Relaxed surfaces of Hg2CdTe2Se (Cmc21)

Miller indices refer to the conventional cell with roughly a = 13.8 Å, b = 7.9 Å, c = 7.5 Å. A slab's termination, or an adsorbate's site, needn't be the most stable one. Unless it was free, the lattice is the bulk crystal's, which may come from another functional.

A (100) slab with N added as an adsorbate (Cd4Hg8NSe4Te8), relaxed in RPBE with the first 16 atoms held:
25
Lattice="7.6522 0 0 0 8.0758 0 0 0 25.9351" pbc="T T F"
Te 6.737 1.474 5.737
Te 2.911 6.602 5.737
Hg 4.08 0.959 6.535
Hg 0.254 7.117 6.535
Cd 0.101 2.803 8.089
Cd 3.927 5.273 8.089
Se 2.873 2.727 8.239
Se 6.699 5.348 8.239
Te 6.698 1.375 10.45
Te 2.872 6.701 10.45
Hg 3.771 1.412 10.561
Hg 7.597 6.664 10.561
Hg 7.597 2.626 12.874
Hg 3.771 5.45 12.874
Te 2.872 2.663 12.985
Te 6.698 5.413 12.985
Se 2.973 6.374 15.327
Cd 0.179 6.502 15.396
N 0.52 0.599 15.454
Cd 2.753 1.039 15.451
Se 6.921 1.864 15.53
Hg 4.31 4.811 17.169
Hg 0.567 3.608 17.412
Te 3.045 2.445 17.946
Te 6.742 5.877 18.015
